Relaxed point defects in Ba2NdAlO5 (P21)

Each is one defect in a periodic cell, named by the atoms that it adds and removes. Nearby atoms may have rearranged, and its site needn't be the most stable one. Unless it was free, the lattice is the bulk crystal's, which may come from another functional.

One interstitial H atom (Al6Ba12HNd6O30, charge +1), loosely relaxed in r2SCAN:
55
Lattice="-7.3699 -6.1459 0.0286 3.5461 -6.1459 -6.6819 3.8237 -6.1459 6.6532" pbc="T T T"
O -2.641 -12.102 -6.087
O 0.559 -8.043 -5.247
Nd -0.686 -12.296 -4.474
O 2.965 -9.197 -4.317
Ba 3.061 -6.262 -4.017
O -1.882 -10.692 -3.425
O -1.947 -13.807 -3.284
O -1.937 -7.6 -3.273
Ba 0.451 -9.214 -2.692
O 0.553 -12.245 -2.395
O 0.536 -6.03 -2.355
Nd -3.165 -9.267 -2.288
Nd 4.207 -9.243 -2.15
O 2.993 -11.119 -1.456
O 2.481 -13.966 -1.365
O -4.401 -11.069 -1.445
O 2.511 -7.786 -1.439
Al 1.787 -12.364 -1.114
Al 1.799 -6.201 -1.115
Al -5.547 -6.174 -1.018
Ba -1.703 -6.083 -0.981
Ba -1.719 -12.262 -0.933
Ba 5.71 -12.308 -0.936
O -4.516 -7.675 -0.932
O -1.211 -15.317 -0.554
O -1.255 -9.289 -0.622
O -1.251 -3.086 -0.58
H -3.933 -7.814 -0.069
O 1.218 -12.214 0.548
O 1.275 -6.083 0.573
Ba 1.663 -15.346 0.869
Ba 1.641 -9.185 0.883
Al -1.851 -9.304 1.037
Ba 1.622 -3.276 0.986
Al 5.546 -9.304 1.073
Al -1.826 -3.184 1.09
O -3.144 -8.073 1.178
O 4.236 -8.149 1.345
O -2.512 -10.895 1.442
O 4.942 -10.936 1.37
O -2.543 -4.776 1.356
Nd 3.186 -12.297 2.138
Nd 3.216 -6.234 2.213
O -0.663 -8.981 2.317
O -0.633 -15.124 2.391
Ba -0.414 -12.261 2.641
Ba -0.433 -6.137 2.671
O 1.933 -10.656 3.205
O 2.018 -4.574 3.312
O 1.832 -7.594 3.414
Ba 4.216 -9.286 3.969
Ba -3.128 -9.141 3.981
O -2.867 -12.591 4.329
Nd 0.61 -9.193 4.452
O -0.626 -11.048 5.152

One interstitial H atom (Al6Ba12HNd6O30, charge -1), loosely relaxed in r2SCAN:
55
Lattice="-7.3699 -6.1459 0.0286 3.5461 -6.1459 -6.6819 3.8237 -6.1459 6.6532" pbc="T T T"
O 0.471 -8.06 -5.271
Nd -0.655 -12.28 -4.455
O 2.963 -9.01 -4.385
Ba 3.08 -6.083 -4.016
O -1.879 -10.661 -3.401
O -2.039 -7.615 -3.285
O -1.925 -13.737 -3.214
Ba 0.398 -9.228 -2.674
O 0.529 -12.118 -2.318
Nd 4.146 -9.236 -2.276
O 0.545 -6.051 -2.33
Nd -3.232 -9.234 -2.172
O 3.083 -11.202 -1.628
O 2.411 -13.974 -1.355
O -4.363 -11.157 -1.365
O 2.458 -7.86 -1.39
O -4.915 -7.801 -1.399
Al 1.816 -12.322 -1.114
Al 1.789 -6.255 -1.086
Al -5.585 -6.196 -1.077
Ba -1.744 -12.249 -0.902
Ba 5.603 -12.236 -0.93
Ba -1.75 -6.11 -0.932
O -1.427 -15.73 -0.684
O -1.269 -9.158 -0.572
O -1.271 -3.076 -0.582
H -0.514 -13.884 0.617
O 1.436 -11.932 0.564
O -6.127 -6.122 0.609
O 1.225 -6.144 0.575
Ba 1.784 -9.212 0.945
Ba 1.663 -3.027 0.891
Ba 1.644 -15.322 0.954
Al -1.751 -15.379 1.051
Al -1.806 -9.268 1.107
Al -1.837 -3.136 1.087
O -2.525 -10.849 1.403
O 4.739 -10.81 1.402
O -2.987 -7.997 1.448
O 4.352 -8.028 1.41
O -2.487 -4.743 1.424
Nd 3.187 -12.289 2.196
Nd 3.181 -6.14 2.191
O -0.55 -9.11 2.352
O -0.634 -15.561 2.47
Ba -0.417 -12.248 2.606
Ba -0.458 -6.209 2.621
O 1.918 -4.48 3.098
O 1.916 -10.703 3.328
O 1.871 -7.595 3.425
Ba 4.252 -9.249 3.931
Ba -3.172 -9.222 4.036
O -3.011 -12.1 4.342
Nd 0.615 -9.2 4.494
O -0.533 -11.106 5.287

One interstitial H atom (Al6Ba12HNd6O30, atomic moments summing to 0.4 μB), loosely relaxed in r2SCAN:
55
Lattice="-7.3699 -6.1459 0.0286 3.5461 -6.1459 -6.6819 3.8237 -6.1459 6.6532" pbc="T T T"
O 0.473 -8.069 -5.197
Nd -0.629 -12.271 -4.437
O 2.99 -9.043 -4.36
Ba 3.116 -6.112 -3.999
O -1.902 -10.675 -3.376
O -2.021 -7.598 -3.265
O -1.859 -13.744 -3.148
Ba 0.402 -9.178 -2.653
O 0.603 -12.025 -2.353
Nd 4.122 -9.194 -2.296
O 0.5 -6.038 -2.295
Nd -3.232 -9.197 -2.18
O 3.09 -11.103 -1.482
O 2.507 -13.898 -1.373
O -4.441 -11.06 -1.405
O 2.482 -7.79 -1.386
O -4.896 -7.793 -1.343
Al 1.823 -12.289 -1.085
Al -5.588 -6.194 -1.058
Al 1.772 -6.202 -1.077
Ba -1.706 -12.086 -0.961
Ba 5.584 -12.295 -0.948
Ba -1.779 -6.122 -0.914
O -1.272 -9.156 -0.563
O -1.305 -2.978 -0.565
O -1.343 -15.569 -0.508
H -0.751 -14.679 -0.464
O 1.36 -11.989 0.597
O -6.1 -6.057 0.631
O 1.251 -6.075 0.603
Ba 1.749 -15.347 0.937
Ba 1.705 -9.202 0.946
Ba 1.758 -3.064 0.916
Al -1.827 -9.266 1.105
Al -1.833 -3.124 1.109
Al 5.497 -9.364 1.196
O 4.882 -10.977 1.418
O -2.536 -10.857 1.402
O -2.48 -4.741 1.385
O 4.295 -8.127 1.482
O -3.022 -8.015 1.452
Nd 3.159 -12.288 2.226
Nd 3.173 -6.161 2.212
O -0.587 -15.325 2.398
O -0.589 -9.089 2.358
Ba -0.437 -12.288 2.627
Ba -0.451 -6.16 2.677
O 1.965 -4.494 3.225
O 1.938 -10.665 3.298
O 1.84 -7.591 3.418
Ba -3.08 -9.24 3.982
Ba 4.209 -9.225 4.058
O -3.024 -12.167 4.36
Nd 0.601 -9.212 4.472
O -0.573 -11.089 5.227

K in place of one Ba atom (Al6Ba11KNd6O30, charge -1), relaxed in r2SCAN:
54
Lattice="-7.3699 -6.1459 0.0286 3.5461 -6.1459 -6.6819 3.8237 -6.1459 6.6532" pbc="T T T"
O 0.681 -7.95 -5.207
Nd -0.667 -12.259 -4.508
O 3.053 -9.125 -4.362
Ba 3.09 -6.168 -4.039
O -1.908 -13.764 -3.25
O -1.892 -10.754 -3.334
O -1.925 -7.569 -3.171
Ba 0.396 -9.23 -2.705
O 0.57 -12.161 -2.354
Nd -3.212 -9.229 -2.271
O 0.56 -5.978 -2.345
Nd 4.182 -9.213 -2.23
O 3.04 -11.115 -1.468
O 2.533 -13.926 -1.417
O -4.323 -11.152 -1.403
O -4.921 -7.885 -1.381
O 2.445 -7.841 -1.43
Al 1.818 -12.343 -1.106
Al -5.56 -6.267 -1.08
Al 1.809 -6.223 -1.108
Ba -1.713 -12.238 -0.95
Ba 5.633 -12.295 -0.943
Ba -1.69 -6.146 -0.911
O -1.313 -15.297 -0.586
O -1.248 -9.17 -0.556
O -1.261 -3.061 -0.586
O 1.256 -12.128 0.553
O -6.121 -6.231 0.595
O 1.251 -6.122 0.569
K 1.72 -15.35 0.89
Ba 1.7 -9.209 0.92
Ba 1.766 -3.049 0.925
Al -1.817 -9.291 1.112
Al 5.544 -9.287 1.066
Al -1.768 -3.136 1.102
O -2.505 -10.894 1.4
O 4.855 -10.893 1.355
O 4.308 -8.06 1.408
O -2.485 -4.718 1.427
O -3.01 -8.031 1.465
Nd 3.159 -12.329 2.155
Nd 3.185 -6.157 2.208
O -0.622 -15.233 2.375
O -0.567 -9.114 2.36
Ba -0.429 -12.323 2.647
Ba -0.446 -6.171 2.684
O 1.944 -10.677 3.225
O 1.954 -4.546 3.262
O 1.862 -7.615 3.427
Ba 4.236 -9.262 3.959
Ba -3.122 -9.18 4.064
O -2.989 -12.165 4.345
Nd 0.619 -9.255 4.482
O -0.473 -11.225 5.217

K in place of one Ba atom (Al6Ba11KNd6O30, charge +1), loosely relaxed in r2SCAN:
54
Lattice="-7.3699 -6.1459 0.0286 3.5461 -6.1459 -6.6819 3.8237 -6.1459 6.6532" pbc="T T T"
O 1.027 -7.679 -5.323
Nd -0.627 -12.194 -4.423
O 3.135 -9.145 -4.354
Ba 3.023 -6.23 -4.11
O -1.567 -10.012 -3.703
O -1.58 -8.511 -3.699
O -2.073 -13.459 -3.094
Ba 0.694 -9.277 -2.559
O 0.438 -12.119 -2.251
O 0.54 -6.264 -2.333
Nd -3.3 -9.292 -2.212
Nd 4.25 -9.186 -2.202
O 2.702 -13.734 -1.557
O 2.849 -10.923 -1.48
O -4.554 -7.573 -1.488
O -4.406 -11.11 -1.448
O 2.618 -7.797 -1.204
Al 1.784 -12.293 -1.1
Al -5.625 -6.21 -1.051
Al 1.795 -6.248 -1.069
Ba 5.499 -12.324 -0.974
Ba -1.788 -12.302 -0.751
Ba -1.676 -6.119 -0.751
O -1.407 -9.203 -0.61
O -1.274 -3.178 -0.62
O -1.321 -15.592 -0.526
K 1.47 -15.391 0.578
O 1.287 -12.248 0.602
O 1.209 -5.996 0.578
O -6.019 -6.341 0.662
Ba 1.788 -9.389 0.918
Ba 1.831 -3.088 0.954
Al 5.501 -9.297 1.12
Al -1.849 -9.212 1.106
Al -1.695 -3.079 1.093
O -2.592 -13.848 1.409
O -2.817 -10.644 1.48
O 4.294 -10.579 1.491
O -2.83 -7.781 1.545
O -2.487 -4.616 1.482
Nd 3.158 -12.46 2.207
Nd 3.122 -6.215 2.2
O -0.538 -9.306 2.293
O -0.671 -15.632 2.438
Ba -0.606 -12.21 2.649
Ba -0.465 -6.147 2.683
O 1.961 -7.902 3.223
O 1.974 -4.563 3.306
O 1.704 -11.206 3.535
Ba 4.234 -9.219 4.013
Ba -3.064 -9.307 4.075
O -3.112 -12.445 4.406
Nd 0.602 -9.308 4.463
O -0.981 -10.856 5.188

K in place of one Ba atom (Al6Ba11KNd6O30, charge +2, atomic moments summing to 0.9 μB), loosely relaxed in r2SCAN:
54
Lattice="-7.3699 -6.1459 0.0286 3.5461 -6.1459 -6.6819 3.8237 -6.1459 6.6532" pbc="T T T"
O 0.886 -7.747 -5.386
O 0.718 -10.635 -5.122
Nd -0.628 -12.397 -4.489
O 3.033 -9.241 -4.372
O -3.27 -10.223 -4.246
Ba 2.954 -6.417 -4.069
O -1.767 -7.779 -3.165
O -2.08 -13.448 -3.07
Ba 0.552 -9.219 -2.616
O 0.439 -12.005 -2.304
Nd 4.233 -9.211 -2.268
O 0.601 -6.05 -2.316
Nd -3.14 -9.229 -2.046
O 2.574 -13.782 -1.596
O 2.941 -10.987 -1.456
O -4.745 -7.797 -1.521
O 2.53 -7.843 -1.365
O -4.299 -11.119 -1.322
Al 1.767 -12.277 -1.128
Al 1.852 -6.236 -1.067
Al -5.57 -6.299 -1.031
Ba 5.529 -12.261 -0.916
Ba -1.654 -6.086 -0.922
Ba -1.717 -12.348 -0.697
O -1.316 -15.507 -0.625
O -1.281 -9.386 -0.553
O -1.265 -3.327 -0.583
O 1.282 -12.205 0.571
O 1.279 -6.144 0.604
K 2.12 -15.252 0.682
O -6.001 -6.506 0.656
Ba 1.774 -9.323 0.907
Ba 1.743 -3.192 0.856
Al 5.589 -9.288 1.011
Al -1.8 -3.132 1.082
Al -1.762 -9.276 1.151
O -2.866 -7.899 1.422
O -2.544 -13.938 1.517
O 4.707 -10.692 1.539
O -2.551 -10.777 1.61
Nd 3.15 -12.378 2.19
Nd 3.199 -6.178 2.208
O -0.397 -15.285 2.291
O -0.451 -9.083 2.313
Ba -0.423 -12.318 2.7
Ba -0.449 -6.188 2.659
O 2.02 -4.489 3.204
O 1.896 -10.804 3.313
O 1.997 -7.702 3.436
Ba 4.242 -9.309 3.996
Ba -3.007 -9.415 4.13
O -3.058 -12.24 4.445
Nd 0.635 -9.244 4.463
O -0.702 -11.061 5.232

One O vacancy (Al6Ba12Nd6O29, charge +2), loosely relaxed in r2SCAN:
53
Lattice="-7.3699 -6.1459 0.0286 3.5461 -6.1459 -6.6819 3.8237 -6.1459 6.6532" pbc="T T T"
O 0.578 -7.977 -5.303
Nd -0.665 -12.287 -4.414
O 3.003 -9.12 -4.365
Ba 3.138 -6.283 -3.98
O -2.156 -10.702 -3.501
O -2.115 -7.753 -3.412
O -1.796 -13.81 -3.144
Ba 0.504 -9.184 -2.692
O 0.594 -11.994 -2.327
Nd 4.182 -9.275 -2.332
O 0.437 -6.313 -2.306
Nd -3.043 -9.287 -1.954
O -4.725 -7.737 -1.588
O 2.647 -4.726 -1.562
O 2.533 -13.878 -1.481
O 2.733 -7.671 -1.365
O 3.072 -11.031 -1.216
Al 1.835 -12.302 -1.082
Al -5.554 -6.242 -1.084
Al 1.755 -6.201 -1.108
Ba 5.648 -12.345 -0.96
Ba -1.833 -6.105 -0.86
Ba -1.591 -12.399 -0.844
O -1.266 -15.478 -0.602
O -1.262 -3.084 -0.601
O -1.122 -9.183 -0.542
O 1.181 -12.328 0.56
O -6.088 -6.358 0.595
O 1.244 -6.174 0.584
Ba 1.953 -15.345 0.836
Al 5.342 -9.34 0.883
Ba 1.528 -9.216 0.896
Ba 1.815 -3.086 0.868
Al -1.843 -9.255 1.082
Al -1.803 -3.133 1.074
O -2.709 -10.778 1.234
O -2.949 -7.897 1.302
O -2.592 -4.668 1.428
O -2.434 -14.01 1.652
O 4.986 -10.795 1.683
Nd 3.134 -12.33 2.243
Nd 3.19 -6.197 2.171
O -0.643 -9.203 2.375
Ba -0.469 -12.222 2.711
Ba -0.457 -6.191 2.656
O 1.9 -10.717 3.235
O 1.949 -4.611 3.201
O 1.896 -7.687 3.324
Ba -3.093 -9.323 3.991
Ba 4.298 -9.288 4.05
O -3.016 -12.165 4.357
Nd 0.634 -9.223 4.46
O -0.633 -11.008 5.341

One O vacancy (Al6Ba12Nd6O29, charge +1, atomic moments summing to 0.3 μB), loosely relaxed in r2SCAN:
53
Lattice="-7.3699 -6.1459 0.0286 3.5461 -6.1459 -6.6819 3.8237 -6.1459 6.6532" pbc="T T T"
O 0.583 -7.985 -5.279
Nd -0.645 -12.307 -4.416
O 3.007 -9.106 -4.362
Ba 3.126 -6.248 -3.99
O -2.045 -10.719 -3.429
O -2.086 -7.719 -3.387
O -1.878 -13.794 -3.207
Ba 0.495 -9.209 -2.674
O 0.533 -12.119 -2.315
Nd 4.184 -9.267 -2.273
O 0.439 -6.229 -2.303
Nd -3.069 -9.267 -2.006
O -4.793 -7.757 -1.557
O 2.723 -4.789 -1.534
O 2.476 -13.956 -1.409
O 3.031 -11.124 -1.439
O 2.635 -7.724 -1.403
Al 1.803 -12.35 -1.096
Al -5.562 -6.226 -1.086
Al 1.749 -6.214 -1.105
Ba -1.687 -12.405 -0.865
Ba 5.648 -12.296 -0.94
Ba -1.825 -6.117 -0.88
O -1.296 -15.437 -0.633
O -1.165 -9.151 -0.565
O -1.249 -3.08 -0.587
O 1.24 -12.216 0.571
O -6.09 -6.28 0.6
O 1.268 -6.182 0.59
Ba 1.886 -15.396 0.879
Ba 1.677 -9.214 0.934
Ba 1.764 -3.059 0.888
Al -1.764 -15.457 1.043
Al -1.798 -9.261 1.088
Al -1.796 -3.132 1.087
O -2.587 -10.821 1.298
O -2.96 -7.953 1.348
O -2.564 -4.684 1.433
O 4.864 -10.805 1.535
O 4.727 -7.892 1.523
Nd 3.149 -12.328 2.22
Nd 3.206 -6.17 2.19
O -0.571 -9.143 2.352
Ba -0.438 -6.171 2.65
Ba -0.461 -12.257 2.679
O 1.945 -4.558 3.181
O 1.906 -10.721 3.272
O 1.909 -7.652 3.377
Ba -3.099 -9.278 3.997
Ba 4.282 -9.314 4.018
O -3.017 -12.113 4.366
Nd 0.635 -9.216 4.469
O -0.588 -11.046 5.315

One Ba vacancy (Al6Ba11Nd6O30, charge -2), loosely relaxed in r2SCAN:
53
Lattice="-7.3699 -6.1459 0.0286 3.5461 -6.1459 -6.6819 3.8237 -6.1459 6.6532" pbc="T T T"
O 0.936 -7.823 -5.127
Nd -0.745 -12.189 -4.588
O 3.181 -9.223 -4.428
Ba 3.036 -6.246 -4.095
O -1.865 -13.782 -3.313
O -1.826 -10.805 -3.188
O -1.938 -7.525 -3.107
Ba 0.407 -9.269 -2.682
Nd -3.274 -9.236 -2.456
O 0.557 -12.286 -2.337
Nd 4.195 -9.198 -2.264
O 0.527 -5.975 -2.343
O 2.905 -10.977 -1.514
O 2.475 -7.784 -1.517
O 2.727 -13.777 -1.412
O -4.369 -11.109 -1.446
O -4.881 -7.962 -1.32
Al 1.816 -12.303 -1.099
Al -5.538 -6.344 -1.084
Al 1.798 -6.203 -1.129
Ba 5.626 -12.314 -0.962
Ba -1.759 -12.214 -0.966
Ba -1.683 -6.211 -0.866
O -1.397 -15.276 -0.617
O -1.306 -3.112 -0.6
O -1.118 -9.148 -0.479
O 1.253 -12.042 0.549
O -6.15 -6.308 0.568
O 1.278 -6.13 0.565
Ba -5.461 -9.255 0.948
Ba 1.674 -9.211 0.905
Al 5.483 -9.288 1.031
Al -1.811 -9.256 1.138
Al -1.71 -3.128 1.115
O 4.814 -10.902 1.332
O -2.657 -10.792 1.361
O 4.226 -8.08 1.359
O -2.886 -7.891 1.473
O -2.509 -4.644 1.518
Nd 3.12 -12.393 2.121
Nd 3.186 -6.191 2.244
O -0.73 -15.182 2.363
O -0.614 -9.231 2.446
Ba -0.438 -12.274 2.61
Ba -0.464 -6.169 2.682
O 1.967 -10.667 3.181
O 1.829 -7.65 3.424
O 1.994 -4.599 3.359
Ba 4.213 -9.306 3.96
Ba -3.108 -9.06 4.178
O -2.941 -12.279 4.313
Nd 0.61 -9.301 4.521
O -0.414 -11.344 5.193

One Nd vacancy (Al6Ba12Nd5O30, charge -3), loosely relaxed in r2SCAN:
53
Lattice="-7.3699 -6.1459 0.0286 3.5461 -6.1459 -6.6819 3.8237 -6.1459 6.6532" pbc="T T T"
O -2.569 -11.944 -6.082
O 0.759 -7.943 -5.171
Nd -0.659 -12.33 -4.476
O 3.053 -9.542 -4.453
Ba 3.212 -5.624 -3.911
O -1.692 -10.673 -3.397
O -1.949 -7.59 -3.396
O -2.18 -13.569 -3.325
Ba 0.32 -9.147 -2.691
Ba 0.672 -3.148 -2.597
O 0.585 -12.351 -2.354
Nd 4.152 -9.204 -2.387
O 0.404 -6.166 -2.237
O 3.018 -11.142 -1.532
O 2.487 -7.839 -1.431
O 2.754 -4.902 -1.345
O 2.591 -13.985 -1.244
O -4.806 -7.703 -1.183
Al 1.838 -12.39 -1.086
Ba -1.914 -11.844 -1.079
Al 1.713 -6.292 -1.057
Ba -2.174 -6.827 -0.982
Al -5.606 -6.158 -1.049
Ba 5.553 -12.333 -0.845
O -1.437 -15.355 -0.73
O -1.146 -2.844 -0.599
O -0.879 -9.243 -0.326
O 1.301 -12.152 0.585
O 1.296 -6.273 0.661
Ba 1.916 -3.23 0.765
Al 5.488 -9.26 0.933
Ba 1.692 -9.23 0.885
Al -1.756 -3.17 1.031
Ba 1.835 -15.322 1.079
O -2.715 -4.667 1.122
Al -1.688 -9.363 1.23
O -2.492 -10.915 1.433
O 4.858 -10.853 1.351
O -2.877 -8.066 1.483
O 4.332 -8.043 1.479
O -0.533 -15.235 2.045
Nd 3.209 -12.256 2.254
Nd 3.153 -6.202 2.292
O -0.522 -9.142 2.512
Ba -0.487 -12.647 2.632
Ba -0.518 -6.207 2.608
O 2.181 -4.33 3.147
O 2.167 -10.454 3.177
O 1.663 -7.414 3.515
Ba -3.026 -9.27 4.118
O -3.084 -12.318 4.412
Nd 0.732 -9.296 4.518
O -0.64 -11.105 5.006

One Nd vacancy (Al6Ba12Nd5O30, charge -2, atomic moments summing to 0.9 μB), loosely relaxed in r2SCAN:
53
Lattice="-7.3699 -6.1459 0.0286 3.5461 -6.1459 -6.6819 3.8237 -6.1459 6.6532" pbc="T T T"
O 0.808 -7.886 -5.268
Nd -0.612 -12.344 -4.411
O 3.045 -9.487 -4.438
Ba 3.177 -5.61 -3.923
O -1.76 -10.521 -3.401
O -1.802 -7.927 -3.433
O -2.178 -13.399 -3.136
Ba 0.48 -9.209 -2.669
Ba 0.587 -3.144 -2.624
Nd 4.17 -9.158 -2.39
O 0.555 -12.176 -2.327
O 0.382 -6.233 -2.243
O 3.015 -11.074 -1.501
O 2.493 -7.849 -1.388
O -4.727 -7.62 -1.392
O 2.696 -4.889 -1.35
O 2.609 -13.892 -1.348
Al 1.829 -12.332 -1.088
Al -5.631 -6.159 -1.05
Ba -1.964 -11.741 -0.995
Ba -2.124 -6.838 -1.007
Al 1.691 -6.309 -1.047
Ba 5.511 -12.35 -0.846
O -1.46 -15.598 -0.748
O -1.12 -2.953 -0.612
O -0.871 -9.213 -0.314
O 1.334 -12.218 0.606
O 1.281 -6.301 0.672
O -6.042 -6.021 0.667
Ba 1.867 -3.162 0.676
Ba 1.901 -15.417 0.873
Ba 1.703 -9.258 0.938
Al 5.502 -9.276 0.914
Al -1.746 -3.166 1.023
Al -1.677 -9.3 1.246
O -2.771 -4.618 1.198
O 4.488 -7.917 1.413
O -2.449 -10.858 1.522
O 4.694 -10.759 1.477
O -2.899 -8.003 1.467
O -0.453 -15.307 1.941
Nd 3.205 -12.333 2.252
Nd 3.161 -6.171 2.266
O -0.519 -9.029 2.515
Ba -0.46 -12.735 2.637
Ba -0.469 -6.207 2.628
O 2.158 -4.273 3.035
O 1.944 -10.744 3.276
O 1.781 -7.516 3.477
Ba -3.005 -9.368 4.124
O -3.143 -12.291 4.444
Nd 0.711 -9.304 4.513
O -0.858 -10.896 5.143

One Al vacancy (Al5Ba12Nd6O30, charge -3), loosely relaxed in r2SCAN:
53
Lattice="-7.3699 -6.1459 0.0286 3.5461 -6.1459 -6.6819 3.8237 -6.1459 6.6532" pbc="T T T"
O -2.636 -12.381 -5.744
Al 1.659 -9.252 -5.558
O 0.316 -8.145 -5.282
Nd -0.653 -12.319 -4.431
O 2.856 -8.886 -4.303
Ba 3.068 -6.1 -3.907
O -1.777 -10.638 -3.424
O -1.837 -13.706 -3.002
O -2.026 -7.535 -3.009
Ba 0.384 -9.208 -2.704
O 0.669 -12.05 -2.356
O 0.615 -6.04 -2.364
Nd 4.197 -9.261 -2.295
Nd -3.181 -9.321 -2.171
O -5.035 -8.188 -1.649
O 3.279 -11.308 -1.531
O 2.35 -14.031 -1.375
O 2.437 -7.992 -1.381
O -4.202 -11.364 -1.206
Al 1.909 -12.351 -1.127
Al 1.812 -6.357 -1.091
Ba -1.695 -6.032 -0.877
Ba -1.494 -12.269 -0.711
O -1.214 -15.589 -0.599
O -1.155 -9.261 -0.55
O -1.212 -2.949 -0.512
O 1.301 -12.04 0.496
O 1.092 -6.356 0.508
Ba 1.741 -15.816 0.63
Ba 1.532 -2.687 0.7
Ba 1.655 -9.229 0.939
Al 5.57 -9.378 1.042
Al -1.772 -9.257 1.095
O -3.051 -8.045 1.301
O 4.549 -7.943 1.325
O -2.345 -10.869 1.44
O 4.63 -10.847 1.417
O -2.429 -4.746 1.483
Nd 3.167 -6.023 2.008
Nd 2.984 -12.377 2.161
O -0.522 -15.587 2.292
O -0.587 -8.893 2.37
Ba -0.405 -6.128 2.633
O 1.782 -4.382 2.836
O 1.901 -10.657 3.289
O 2.04 -7.558 3.349
Ba -0.761 -12.314 3.357
Ba 4.196 -9.289 3.819
Ba -3.149 -9.2 3.909
O -3.179 -11.776 4.047
Nd 0.646 -9.085 4.477
O -0.236 -10.866 5.474
Ba 2.514 -6.14 5.725

One Al vacancy (Al5Ba12Nd6O30, charge -2, atomic moments summing to 0.9 μB), relaxed in r2SCAN:
53
Lattice="-7.3699 -6.1459 0.0286 3.5461 -6.1459 -6.6819 3.8237 -6.1459 6.6532" pbc="T T T"
O -2.582 -12.258 -5.825
Al 1.675 -9.233 -5.569
O 0.335 -8.12 -5.273
Nd -0.593 -12.292 -4.408
O 2.887 -8.869 -4.326
Ba 3.095 -6.078 -3.923
O -1.794 -10.642 -3.429
O -1.841 -13.708 -3.06
O -2.017 -7.558 -3.04
Ba 0.387 -9.19 -2.701
O 0.675 -12.03 -2.357
O 0.64 -6.051 -2.38
Nd 4.2 -9.258 -2.294
Nd -3.173 -9.326 -2.13
O -5.012 -8.194 -1.606
O 3.278 -11.304 -1.523
O 2.347 -14.042 -1.383
O 2.437 -8.007 -1.377
O -4.189 -11.383 -1.224
Al 1.91 -12.359 -1.125
Al 1.824 -6.367 -1.096
Ba -1.653 -6.068 -0.886
Ba -1.501 -12.274 -0.741
O -1.227 -15.565 -0.587
O -1.147 -9.264 -0.538
O -1.24 -2.944 -0.536
O 1.295 -12.084 0.512
O 1.097 -6.348 0.496
Ba 1.586 -2.704 0.739
Ba 1.69 -15.631 0.768
Ba 1.656 -9.261 0.926
Al 5.557 -9.359 1.054
Al -1.77 -9.259 1.102
O -3.029 -8.031 1.309
O 4.547 -7.929 1.34
O -2.384 -10.865 1.436
O 4.626 -10.819 1.425
O -2.419 -4.732 1.444
Nd 3.16 -6.045 1.983
Nd 3.021 -12.356 2.171
O -0.541 -15.542 2.312
O -0.573 -8.934 2.376
Ba -0.402 -6.127 2.632
O 1.805 -4.4 2.862
Ba -0.756 -12.398 3.246
O 1.872 -10.693 3.336
O 1.954 -7.58 3.388
Ba -3.143 -9.278 3.926
Ba 4.203 -9.26 3.857
O -3.193 -11.902 4.014
Nd 0.638 -9.112 4.474
O -0.392 -10.869 5.448
Ba 2.47 -6.121 5.72

One Al vacancy (Al5Ba12Nd6O30, charge -4, atomic moments summing to 0.4 μB), loosely relaxed in r2SCAN:
53
Lattice="-7.3699 -6.1459 0.0286 3.5461 -6.1459 -6.6819 3.8237 -6.1459 6.6532" pbc="T T T"
O -2.719 -12.372 -5.773
Al 1.663 -9.264 -5.555
O 0.315 -8.163 -5.253
Nd -0.68 -12.269 -4.51
O 2.863 -8.902 -4.306
Ba 3.063 -6.126 -3.884
O -1.801 -10.645 -3.408
O -2.068 -7.565 -3.055
O -1.832 -13.7 -3.042
Ba 0.367 -9.206 -2.694
O 0.69 -12.011 -2.388
O 0.603 -6.064 -2.359
Nd 4.214 -9.274 -2.286
Nd -3.2 -9.342 -2.136
O 3.322 -11.309 -1.59
O -5.037 -8.201 -1.611
O 2.395 -13.986 -1.381
O 2.428 -8.006 -1.386
O -4.223 -11.38 -1.185
Al 1.928 -12.304 -1.149
Al 1.8 -6.372 -1.085
Ba -1.72 -6.044 -0.891
Ba -1.446 -12.267 -0.73
O -1.335 -15.739 -0.629
O -1.153 -9.222 -0.539
O -1.226 -2.958 -0.511
O 1.388 -11.851 0.47
O 1.103 -6.365 0.513
Ba 1.647 -15.716 0.712
Ba 1.53 -2.692 0.73
Al 5.559 -9.393 1.041
Ba 1.695 -9.192 0.975
Al -1.769 -9.247 1.104
O -3.052 -8.04 1.297
O 4.539 -7.966 1.33
O -2.327 -10.87 1.422
O 4.59 -10.838 1.438
O -2.387 -4.773 1.465
Nd 3.189 -6.016 2.003
Nd 2.981 -12.364 2.148
O -0.59 -15.667 2.355
O -0.585 -8.899 2.384
Ba -0.388 -6.133 2.628
O 1.803 -4.368 2.812
Ba -0.745 -12.323 3.316
O 1.901 -10.675 3.302
O 2.071 -7.587 3.342
Ba 4.213 -9.303 3.818
O -3.162 -11.761 4.028
Ba -3.144 -9.152 3.961
Nd 0.651 -9.089 4.512
O -0.211 -10.895 5.445
Ba 2.584 -6.16 5.745
